Relaxed structures from a DFT study of these cases:
- an O vacancy near the interface of amorphous Al2O3 on amorphous In3GaZn2O8
- an O vacancy with added H near the interface of amorphous Al2O3 on amorphous In3GaZn2O8

They can include metastable forms and reference structures, such as a clean host or a free molecule. Learned potentials proposed many of the starting structures, and made any amorphous part.

A periodic cell (Al52Ga10HIn30O157Zn20, charge +1), relaxed in r2SCAN:
270
Lattice="11 0 0 0 11 0 0 0 26.1985" pbc="T T T"
O 7.56 9.41 0.224
O 0.375 10.008 0.196
In 8.275 3.459 0.38
In 2.598 3.683 0.598
O 5.566 7.101 0.611
Zn 3.659 0.277 0.731
Zn 6.946 0.183 0.75
O 9.245 5.132 0.996
Ga 5.762 5.207 1.022
O 6.011 3.128 1.121
In 3.497 7.389 1.095
In 9.416 9.057 1.071
O 1.346 7.67 1.163
O 3.886 5.149 1.401
In 0.122 5.96 1.407
Zn 0.096 2.375 1.6
O 9.229 2.189 1.696
O 3.306 9.624 1.719
O 3.327 1.977 1.877
Zn 1.369 9.665 1.944
O 1.072 3.938 2.259
O 5.891 0.062 2.396
O 9.466 7.44 2.4
O 0.899 0.748 2.562
O 8.888 10.467 2.576
O 6.543 5.572 2.75
Zn 8.477 5.68 2.7
In 5.367 2.07 2.77
O 3.984 7.207 3.159
Ga 2.386 1.498 3.448
Zn 4.159 5.128 3.401
Ga 10.361 0.06 3.501
Zn 8.912 2.679 3.518
In 4.325 9.422 3.537
O 0.593 6.462 3.62
O 0.266 9.393 3.612
O 7.194 1.926 3.926
O 9.463 4.461 4.013
Ga 10.214 7.689 4.107
In 7.306 10.666 4.137
O 4.732 3.461 4.203
O 6.177 8.902 4.235
O 3.624 0.353 4.255
In 0.672 4.39 4.314
Zn 2.345 7.073 4.261
O 10.057 1.452 4.622
In 6.428 6.849 4.558
O 2.686 5.243 4.819
O 1.808 2.528 4.871
O 8.555 7.088 5.006
O 2.974 8.683 5.182
Zn 1.203 9.445 5.34
In 6.365 2.841 5.618
O 8.861 10.131 5.596
O 6.866 4.952 5.697
O 10.866 8.062 5.889
Zn 4.372 0.481 6.028
O 6.419 0.494 6.014
In 8.978 4.98 6.049
In 3.196 3.822 6.152
O 0.125 4.791 6.323
O 5.174 6.884 6.26
In 9.156 1.003 6.501
Zn 1.209 1.532 6.492
O 4.578 2.345 6.642
O 8.171 2.936 6.79
In 8.897 8.383 6.843
O 1.247 10.607 6.825
Zn 0.413 6.532 7.05
In 3.888 8.225 7.072
Zn 5.87 5.439 7.325
O 10.663 1.861 7.542
O 9.371 6.411 7.645
O 4.342 10.282 7.597
O 2.158 2.811 7.713
O 1.791 7.731 7.86
O 7.157 8.744 7.951
In 6.459 10.777 8.038
O 4.213 4.677 8.13
Ga 0.902 9.43 8.168
O 8.379 0.556 8.472
In 4.034 2.536 8.715
O 10.171 9.121 8.782
In 7.815 2.803 8.882
O 5.979 1.712 9.01
In 0.408 3.038 9.012
O 6.857 4.867 8.977
O 4.34 7.974 9.171
Zn 8.681 5.657 9.277
O 9.53 3.929 9.709
Zn 2.318 7.505 9.811
In 6.528 8.069 9.799
O 1.769 9.685 9.786
In 3.882 10.079 9.772
O 3.258 1.085 10.011
In 4.87 5.221 10.091
O 6.016 10.083 10.228
In 9.275 0.183 10.296
O 1.772 3.75 10.402
Ga 10.178 8.109 10.384
O 10.87 1.458 10.453
O 8.522 7.234 10.457
Zn 1.475 0.443 10.636
O 0.582 6.983 10.674
O 4.614 3.271 10.794
O 8.024 1.866 10.921
Zn 6.017 1.852 11.029
O 3.245 6.296 11.081
O 6.006 6.584 11.228
Ga 2.933 2.756 11.549
O 9.865 9.57 11.586
In 9.379 3.196 11.821
In 1.503 5.332 11.811
O 3.623 9.437 11.919
Zn 7.844 6.508 12.229
Zn 5.49 10.294 12.208
O 2.088 1.268 12.317
In 4.452 7.389 12.478
O 10.784 4.493 12.629
O 7.934 4.603 12.639
O 5.78 1.055 12.74
O 2.818 4.005 12.909
O 6.053 8.664 12.939
O 9.973 1.631 13.292
Ga 9.826 8.997 13.399
Ga 0.815 1.466 13.589
O 8.52 7.71 13.591
In 2.364 9.428 13.618
H 7.255 2.063 13.663
O 0.487 8.332 13.867
O 3.232 7.547 14.075
Al 7.223 4.343 14.215
Al 0.025 4.338 14.35
O 5.486 4.687 14.304
Zn 3.88 3.514 14.443
Ga 5.182 1.324 14.537
O 7.508 2.538 14.482
O 1.179 10.929 14.52
O 0.925 2.885 14.735
In 6.995 8.843 14.707
O 1.032 5.68 14.794
O 9.214 10.059 14.825
In 9.175 1.244 15.22
Al 0.568 7.318 15.321
O 6.255 10.944 15.282
O 9.618 4.497 15.39
O 7.381 5.665 15.468
O 2.993 9.446 15.711
Al 5.541 5.719 15.816
O 5.535 7.627 15.875
Al 3.549 7.703 15.947
O 3.782 5.887 16.018
Al 8.972 6.031 16.117
O 9.927 7.536 16.066
O 2.866 3.635 16.232
Al 1.749 10.58 16.228
Al 2.076 5.345 16.331
Al 1.241 2.655 16.512
Al 9.473 9.345 16.53
O 1.761 7.164 16.612
O 2.191 1.188 16.74
O 10.441 2.104 16.705
O 7.669 8.972 16.761
O 0.192 9.879 16.92
O 8.398 0.334 17.001
Al 6.652 10.78 17.016
O 0.642 4.341 17.122
Al 9.829 3.739 17.237
O 5.62 4.429 17.187
O 8.06 3.1 17.538
Al 3.982 3.97 17.588
Al 6.222 8.107 17.58
O 5.349 9.78 17.604
O 9.011 5.321 17.734
O 3.873 7.777 17.928
Al 7.229 4.683 17.991
O 6.766 6.47 18.019
O 2.464 10.349 18.238
Al 8.105 1.543 18.295
O 2.695 5.138 18.332
O 6.449 0.944 18.53
Al 2.71 1.264 18.525
O 4.149 2.461 18.466
Al 3.915 9.42 18.493
Al 0.743 9.66 18.644
O 1.404 2.473 18.74
Al 2.591 6.907 18.811
Al 1.09 4.322 19.027
O 10.234 3.515 19.123
O 10.022 9.086 19.148
O 1.32 8.088 19.203
O 6.721 8.495 19.311
O 0.162 5.805 19.438
O 9.199 1.088 19.567
Al 10.859 1.868 19.566
O 0.452 0.096 19.679
Al 5.192 1.648 19.74
Al 7.244 6.814 19.733
O 7.485 4.747 19.814
Al 9.45 5.064 19.826
Al 10.646 7.478 19.898
O 3.517 0.853 20.131
O 8.954 6.814 20.089
O 4.447 9.296 20.237
Al 9.523 10.424 20.229
O 3.372 6.724 20.438
Al 6.334 9.757 20.46
O 1.868 4.227 20.807
O 5.976 2.835 20.886
O 5.917 6.388 20.887
O 7.99 10.086 21.006
O 5.735 0.387 21.082
O 0.454 1.895 21.278
Al 6.174 4.63 21.262
Al 4.735 7.699 21.285
Al 3.762 10.566 21.362
Al 0.831 0.17 21.542
O 9.851 4.639 21.546
Al 2.919 5.453 21.557
O 0.108 7.494 21.622
O 2.077 9.912 21.556
O 10.31 10.371 21.826
O 6.13 8.762 22.02
Al 1.397 3.083 22.062
O 4.353 4.549 22.142
Al 6.565 1.658 22.207
Al 1.676 8.138 22.37
Al 0.068 5.758 22.45
O 8.216 2.263 22.647
O 3.551 8.167 22.585
Al 7.598 9.524 22.64
O 1.832 6.248 22.702
O 7.199 4.816 22.791
O 2.79 2.359 22.934
Al 8.856 4.081 22.919
O 4.059 10.938 23.145
O 0.638 4.014 23.295
O 1.011 0.42 23.444
Al 4.165 3.361 23.444
O 7.02 0.043 23.468
O 8.944 8.818 23.529
Al 10.392 9.909 23.494
O 5.617 2.353 23.6
O 9.789 5.824 23.726
Al 2.683 0.805 23.818
O 0.749 8.779 23.869
O 4.986 6.363 24.079
Al 8.6 1.508 24.232
Al 6.536 5.689 24.203
Al 4.113 7.825 24.201
Al 5.431 10.74 24.278
Al 9.217 7.285 24.445
O 9.832 0.272 24.596
O 9.373 3.304 24.575
O 5.35 9.043 24.792
Al 0.103 3.788 24.932
O 7.525 7.028 24.856
O 4.019 3.325 25.235
Al 0.574 0.546 25.333
O 2.8 7.959 25.347
O 2.406 0.51 25.496
Al 5.71 2.544 25.526
O 6.585 4.521 25.537
O 7.477 1.738 25.606
Al 1.018 8.345 25.627
O 5.21 0.709 25.759
O 0.528 2.275 25.842
O 10.262 7.697 25.799
Al 6.521 8.153 25.805
O 1.029 4.9 25.947

A periodic cell (Al52Ga10HIn30O157Zn20, charge +1), relaxed in r2SCAN:
270
Lattice="11 0 0 0 11 0 0 0 26.1985" pbc="T T T"
O 7.553 9.428 0.214
O 0.357 10.02 0.2
In 8.227 3.478 0.429
In 2.583 3.686 0.626
O 5.529 7.113 0.584
Zn 3.632 0.282 0.747
Zn 6.96 0.2 0.78
O 9.233 5.143 0.993
Ga 5.738 5.229 1.029
O 5.992 3.135 1.125
In 3.462 7.395 1.108
In 9.4 9.055 1.086
O 1.313 7.681 1.162
O 3.868 5.158 1.406
In 0.11 5.959 1.434
Zn 0.072 2.364 1.625
O 9.204 2.191 1.702
O 3.286 9.624 1.722
O 3.305 1.975 1.881
Zn 1.351 9.671 1.957
O 1.056 3.928 2.263
O 5.877 0.066 2.393
O 9.456 7.437 2.404
O 0.882 0.74 2.571
O 8.868 10.476 2.567
O 6.537 5.588 2.733
Zn 8.472 5.678 2.715
In 5.349 2.066 2.782
O 3.958 7.204 3.155
Zn 4.149 5.133 3.416
Ga 10.338 0.045 3.518
Ga 2.369 1.491 3.463
Zn 8.894 2.673 3.536
In 4.306 9.412 3.549
O 0.581 6.453 3.614
O 0.243 9.384 3.608
O 7.177 1.917 3.93
O 9.456 4.455 4.008
Ga 10.201 7.679 4.121
O 4.727 3.465 4.199
O 6.172 8.885 4.198
In 7.287 10.657 4.151
O 3.617 0.349 4.25
In 0.667 4.379 4.322
Zn 2.328 7.065 4.277
O 10.048 1.45 4.623
In 6.433 6.844 4.564
O 2.675 5.236 4.821
O 1.796 2.525 4.879
O 8.549 7.08 5.008
O 2.962 8.677 5.181
Zn 1.19 9.435 5.335
In 6.351 2.825 5.63
O 8.861 10.115 5.584
O 6.87 4.939 5.677
O 10.864 8.046 5.888
Zn 4.354 0.462 6.037
O 6.396 0.462 6.01
In 8.978 4.962 6.059
In 3.183 3.832 6.177
O 5.151 6.862 6.238
O 0.123 4.789 6.315
In 9.169 0.986 6.506
Zn 1.202 1.538 6.517
O 4.557 2.33 6.63
O 8.166 2.915 6.778
O 1.213 10.609 6.803
In 8.895 8.373 6.869
Zn 0.418 6.521 7.071
In 3.86 8.183 7.085
Zn 5.884 5.438 7.307
O 10.649 1.872 7.562
O 9.377 6.393 7.642
O 4.328 10.244 7.583
O 2.153 2.81 7.724
O 1.796 7.712 7.867
O 7.139 8.69 7.977
In 6.452 10.724 8.037
O 4.216 4.664 8.096
Ga 0.908 9.41 8.142
O 8.374 0.505 8.437
In 4.04 2.522 8.719
O 10.17 9.098 8.742
In 7.814 2.788 8.874
O 6.865 4.842 8.936
O 5.982 1.673 8.98
In 0.428 3.008 9.059
O 4.322 7.93 9.174
Zn 8.677 5.642 9.276
O 9.537 3.917 9.711
O 1.754 9.687 9.749
In 3.869 10.095 9.75
Zn 2.392 7.572 9.924
In 6.479 8.045 9.853
O 3.247 1.092 9.997
In 4.862 5.215 10.049
In 9.313 0.173 10.24
O 5.981 10.051 10.239
O 1.817 3.774 10.4
O 8.55 7.232 10.436
Ga 10.205 8.101 10.353
O 10.908 1.427 10.471
Zn 1.524 0.398 10.727
O 0.625 6.997 10.675
O 4.652 3.256 10.782
O 8.045 1.834 10.867
Zn 6.029 1.722 10.995
O 3.305 6.272 11.173
O 6.063 6.486 11.229
O 9.923 9.584 11.533
Ga 2.973 2.798 11.568
In 9.36 3.165 11.818
In 1.507 5.34 11.8
O 3.431 9.602 11.84
Zn 7.906 6.499 12.195
O 2.075 1.367 12.337
Zn 5.274 10.127 12.264
O 5.744 0.887 12.645
O 10.819 4.441 12.612
O 7.987 4.614 12.624
O 2.904 4.071 12.94
In 4.613 6.694 12.852
O 5.766 8.484 13.051
O 9.972 1.696 13.334
Ga 9.85 9.049 13.341
O 8.463 7.839 13.481
Ga 0.805 1.433 13.621
In 2.432 9.297 13.579
O 0.488 8.305 13.81
O 5.474 5.057 14.098
Al 7.192 4.355 14.152
O 3.206 7.4 14.155
Al 0.038 4.266 14.328
Ga 5.649 1.596 14.368
Zn 3.865 3.323 14.444
O 1.221 10.87 14.47
O 7.329 2.626 14.573
In 6.956 8.914 14.616
O 9.228 10.123 14.749
O 0.971 2.85 14.78
O 1.018 5.639 14.772
In 8.983 1.377 15.169
O 6.348 0.015 15.255
Al 0.581 7.299 15.256
O 9.653 4.466 15.395
O 7.427 5.701 15.396
O 3.002 9.396 15.687
Al 5.623 5.807 15.778
O 5.521 7.641 15.895
O 9.933 7.532 15.978
Al 3.533 7.668 15.991
Al 9.008 6.015 16.066
O 3.832 5.804 16.183
Al 1.732 10.516 16.158
O 2.856 3.613 16.274
Al 2.011 5.321 16.295
Al 9.476 9.376 16.388
Al 1.243 2.632 16.574
O 1.758 7.132 16.575
O 10.415 2.109 16.729
O 7.692 8.971 16.689
O 2.088 1.095 16.845
O 0.177 9.819 16.897
O 8.43 0.317 16.996
O 5.733 4.44 17.019
Al 6.694 10.772 16.975
Al 9.831 3.747 17.228
O 0.639 4.359 17.15
Al 4.016 4.297 17.456
O 8.072 3.094 17.587
Al 6.292 8.121 17.552
O 5.395 9.775 17.584
H 5.152 2.498 17.735
O 9.006 5.338 17.703
Al 7.26 4.693 17.967
O 6.746 6.472 18.027
O 3.872 7.748 17.952
O 2.466 10.159 18.199
Al 8.165 1.519 18.282
O 4.516 2.76 18.424
O 2.687 5.172 18.397
O 6.474 0.963 18.523
Al 3.976 9.39 18.474
Al 0.73 9.596 18.613
Al 2.287 0.947 18.659
O 1.442 2.54 18.748
Al 2.596 6.918 18.862
Al 1.101 4.349 19.041
O 10.207 3.522 19.133
O 1.278 8.036 19.213
O 6.779 8.519 19.303
O 10.07 9.134 19.256
O 0.731 0.227 19.516
Al 10.858 1.912 19.547
O 0.131 5.79 19.479
O 9.267 1.019 19.555
Al 7.231 6.809 19.737
Al 5.242 1.66 19.76
O 7.474 4.758 19.811
Al 9.439 5.061 19.853
Al 10.642 7.468 19.938
O 3.559 0.891 19.962
O 8.942 6.823 20.102
O 4.461 9.291 20.232
Al 9.406 10.385 20.278
O 3.347 6.74 20.495
Al 6.306 9.725 20.481
O 1.843 4.242 20.844
O 6.004 2.814 20.937
O 5.894 6.387 20.88
O 5.673 0.375 21.088
O 7.922 10.13 21.087
O 0.442 1.903 21.258
Al 6.168 4.627 21.274
Al 4.711 7.689 21.332
Al 3.805 10.632 21.317
Al 0.864 0.199 21.519
O 2.125 9.986 21.505
O 9.836 4.633 21.568
Al 2.906 5.448 21.595
O 0.109 7.487 21.655
O 10.354 10.382 21.752
O 6.107 8.734 22.035
Al 1.361 3.092 22.081
O 4.344 4.532 22.143
Al 6.56 1.641 22.271
Al 1.672 8.12 22.405
Al 0.058 5.75 22.478
O 3.518 8.195 22.609
O 8.211 2.265 22.686
O 1.823 6.238 22.748
Al 7.532 9.523 22.708
O 7.183 4.83 22.802
O 2.768 2.355 22.922
Al 8.841 4.109 22.951
O 4.045 10.961 23.132
O 0.607 4.008 23.324
O 0.984 0.423 23.42
O 6.944 0.047 23.472
Al 4.143 3.357 23.458
O 8.949 8.856 23.504
Al 10.402 9.955 23.455
O 5.596 2.361 23.628
O 9.756 5.842 23.726
Al 2.656 0.795 23.805
O 0.745 8.811 23.861
O 4.967 6.384 24.023
Al 6.514 5.712 24.207
Al 4.091 7.836 24.221
Al 8.632 1.576 24.284
Al 5.38 10.761 24.307
Al 9.198 7.318 24.434
O 9.826 0.294 24.579
O 9.357 3.332 24.608
O 7.497 7.073 24.829
O 5.324 9.06 24.799
Al 0.09 3.792 24.972
O 3.99 3.332 25.243
Al 0.56 0.546 25.351
O 2.771 7.963 25.352
O 2.389 0.497 25.48
Al 5.681 2.547 25.546
O 6.561 4.554 25.547
O 7.463 1.749 25.619
Al 0.992 8.361 25.632
O 5.18 0.726 25.781
O 10.239 7.724 25.784
Al 6.5 8.178 25.816
O 0.51 2.27 25.856
O 1.02 4.909 25.963

A periodic cell (Al52Ga10HIn30O157Zn20, charge +1), relaxed in r2SCAN:
270
Lattice="11 0 0 0 11 0 0 0 26.1985" pbc="T T T"
O 7.542 9.454 0.22
O 0.348 10.035 0.197
In 8.226 3.496 0.433
In 2.57 3.709 0.644
O 5.538 7.146 0.631
Zn 6.957 0.223 0.785
Zn 3.628 0.296 0.76
O 9.234 5.155 1.009
Ga 5.736 5.255 1.049
O 5.989 3.145 1.146
In 3.46 7.413 1.1
In 9.391 9.07 1.074
O 1.31 7.699 1.159
O 3.865 5.18 1.421
In 0.103 5.984 1.427
Zn 0.062 2.383 1.617
O 9.196 2.197 1.702
O 3.282 9.634 1.723
O 3.307 1.99 1.897
Zn 1.346 9.679 1.949
O 1.05 3.942 2.262
O 5.87 0.074 2.404
O 9.454 7.458 2.403
O 0.875 0.75 2.555
O 8.864 10.483 2.564
Zn 8.473 5.695 2.723
In 5.342 2.078 2.793
O 6.538 5.594 2.752
O 3.94 7.22 3.16
Zn 4.136 5.148 3.423
Ga 10.338 0.053 3.503
Ga 2.359 1.489 3.457
Zn 8.887 2.678 3.534
In 4.3 9.41 3.547
O 0.575 6.464 3.615
O 0.251 9.398 3.618
O 7.173 1.924 3.934
O 9.456 4.458 4.008
Ga 10.203 7.696 4.114
In 7.281 10.655 4.136
O 4.719 3.482 4.212
O 6.163 8.884 4.207
O 3.589 0.335 4.257
In 0.661 4.387 4.317
Zn 2.318 7.075 4.282
O 10.048 1.452 4.612
In 6.431 6.846 4.569
O 2.663 5.244 4.828
O 1.789 2.527 4.868
O 8.553 7.079 5.002
O 2.958 8.681 5.199
Zn 1.19 9.448 5.35
In 6.343 2.827 5.631
O 8.859 10.106 5.567
O 6.871 4.94 5.68
O 10.863 8.051 5.892
Zn 4.349 0.442 6.03
O 6.391 0.448 5.995
In 8.975 4.951 6.054
In 3.183 3.819 6.161
O 5.153 6.858 6.246
O 0.119 4.778 6.316
In 9.155 0.976 6.481
Zn 1.191 1.528 6.487
O 4.549 2.308 6.613
O 8.159 2.905 6.763
In 8.896 8.363 6.846
O 1.201 10.603 6.839
Zn 0.407 6.511 7.053
In 3.877 8.191 7.084
Zn 5.878 5.422 7.307
O 10.631 1.903 7.501
O 9.374 6.387 7.641
O 4.324 10.246 7.6
O 2.152 2.778 7.707
O 1.788 7.698 7.853
O 7.147 8.683 7.939
In 6.454 10.719 8.014
O 4.21 4.64 8.079
Ga 0.906 9.396 8.168
O 8.382 0.494 8.424
In 4.027 2.481 8.692
O 10.171 9.087 8.785
O 5.987 1.666 8.939
In 7.831 2.755 8.856
O 6.872 4.808 8.928
In 0.408 2.979 9.027
O 4.332 7.93 9.179
Zn 8.683 5.605 9.262
O 9.529 3.882 9.722
Zn 2.318 7.468 9.82
In 6.527 8.025 9.812
O 1.786 9.622 9.782
In 3.901 10.041 9.789
O 3.249 1.043 10.011
In 4.87 5.151 10.041
In 9.281 0.106 10.242
O 6.037 10.046 10.199
O 10.874 1.37 10.401
O 1.811 3.625 10.397
O 8.527 7.186 10.441
Ga 10.194 8.039 10.369
Zn 1.462 0.364 10.633
O 0.585 6.896 10.644
O 4.636 3.213 10.731
O 8.037 1.788 10.873
Zn 6.048 1.769 10.951
O 3.239 6.208 11.063
O 6.012 6.472 11.174
Ga 3.002 2.606 11.536
O 9.899 9.519 11.557
In 9.335 3.137 11.834
In 1.528 5.199 11.767
O 3.642 9.335 11.898
Zn 7.865 6.421 12.181
Zn 5.513 10.199 12.239
O 2.084 1.147 12.319
In 4.444 7.282 12.438
O 5.457 1.006 12.552
O 10.796 4.43 12.613
O 7.943 4.55 12.653
O 6.13 8.506 12.755
O 2.84 3.86 12.899
O 10.003 1.602 13.254
Ga 9.903 8.99 13.361
O 8.633 7.636 13.538
Ga 0.831 1.425 13.593
In 2.448 9.463 13.614
O 0.568 8.322 13.833
O 3.304 7.573 14.086
Al 7.183 4.225 14.203
Al 0.067 4.297 14.325
O 5.469 4.717 14.269
Ga 5.623 1.496 14.36
Zn 3.947 3.395 14.426
O 7.374 2.474 14.515
In 7.039 8.598 14.548
O 1.223 10.902 14.54
O 0.924 2.834 14.755
O 1.111 5.622 14.761
O 9.323 10.052 14.803
O 6.325 10.695 14.91
In 9.069 1.339 15.119
Al 0.666 7.264 15.242
O 9.671 4.476 15.378
O 7.394 5.64 15.436
Al 5.558 5.688 15.797
O 3.05 9.452 15.754
O 5.592 7.633 15.877
Al 3.586 7.702 15.93
O 3.82 5.894 16.035
O 10.011 7.462 15.984
Al 8.999 5.989 16.057
O 2.888 3.607 16.245
Al 1.774 10.568 16.227
Al 2.124 5.319 16.322
Al 9.613 9.207 16.379
Al 1.221 2.641 16.531
O 1.812 7.153 16.584
Al 6.755 10.526 16.575
O 10.382 2.099 16.719
O 7.764 8.94 16.675
O 2.144 1.171 16.803
O 8.127 0.518 16.873
O 0.233 9.832 16.94
O 0.658 4.346 17.125
Al 9.837 3.77 17.224
O 5.626 4.434 17.207
O 8.056 3.187 17.511
Al 3.998 3.94 17.598
Al 6.267 8.105 17.587
O 5.493 9.927 17.607
O 9.026 5.368 17.711
O 3.977 7.827 17.917
Al 7.236 4.721 17.998
O 6.775 6.487 18.043
Al 8.153 1.632 18.196
O 2.722 5.153 18.335
O 2.533 10.357 18.288
Al 4.014 9.483 18.438
O 4.146 2.438 18.524
Al 2.658 1.252 18.585
Al 0.785 9.66 18.673
O 1.405 2.521 18.752
Al 2.664 6.937 18.781
O 6.605 1.233 19.043
Al 1.101 4.354 19.026
O 10.205 3.524 19.119
O 1.349 8.066 19.176
O 10.072 9.098 19.209
O 6.727 8.519 19.318
O 9.239 1.044 19.441
Al 10.865 1.888 19.546
O 0.147 5.804 19.454
O 0.536 0.144 19.657
H 7.056 0.908 19.84
O 7.468 4.758 19.835
Al 9.444 5.072 19.838
Al 7.246 6.824 19.756
Al 10.662 7.479 19.899
Al 5.029 1.779 19.961
O 8.954 6.829 20.093
O 4.447 9.345 20.222
Al 9.499 10.429 20.221
O 3.398 0.937 20.271
O 3.389 6.745 20.434
Al 6.28 9.756 20.489
O 1.863 4.254 20.82
O 5.918 6.42 20.911
O 7.928 10.21 20.995
O 5.882 2.898 21.067
O 5.636 0.408 21.172
O 0.423 1.931 21.276
Al 6.153 4.68 21.329
Al 4.723 7.713 21.299
Al 3.725 10.57 21.409
Al 0.835 0.205 21.522
O 9.834 4.658 21.558
Al 2.896 5.493 21.567
O 0.095 7.519 21.623
O 2.043 9.901 21.561
O 10.292 10.428 21.803
O 6.13 8.778 22.025
Al 1.364 3.119 22.074
O 4.316 4.621 22.201
Al 6.512 1.685 22.344
Al 1.651 8.174 22.38
Al 0.048 5.794 22.458
O 3.548 8.204 22.585
O 8.178 2.304 22.696
O 1.815 6.291 22.711
Al 7.564 9.6 22.653
O 7.181 4.87 22.838
O 2.758 2.419 22.975
Al 8.842 4.151 22.951
O 4 10.958 23.194
O 0.608 4.058 23.31
O 0.99 0.445 23.439
O 6.935 0.08 23.481
Al 4.122 3.432 23.505
O 8.925 8.889 23.509
Al 10.387 9.979 23.481
O 5.563 2.407 23.689
O 9.748 5.879 23.711
Al 2.647 0.861 23.846
O 0.716 8.816 23.866
O 4.962 6.395 24.109
Al 6.517 5.737 24.249
Al 4.084 7.852 24.215
Al 8.631 1.612 24.288
Al 5.373 10.764 24.326
Al 9.188 7.35 24.428
O 9.818 0.327 24.599
O 9.357 3.366 24.602
O 5.312 9.069 24.811
O 7.502 7.091 24.861
Al 0.094 3.827 24.958
O 3.98 3.37 25.291
O 2.761 7.987 25.344
Al 0.549 0.576 25.361
O 2.374 0.552 25.52
O 7.459 1.776 25.625
Al 5.666 2.563 25.578
O 6.566 4.581 25.587
Al 0.982 8.375 25.626
O 5.18 0.736 25.801
O 10.229 7.736 25.787
Al 6.492 8.197 25.828
O 0.494 2.306 25.853
O 1.017 4.939 25.963
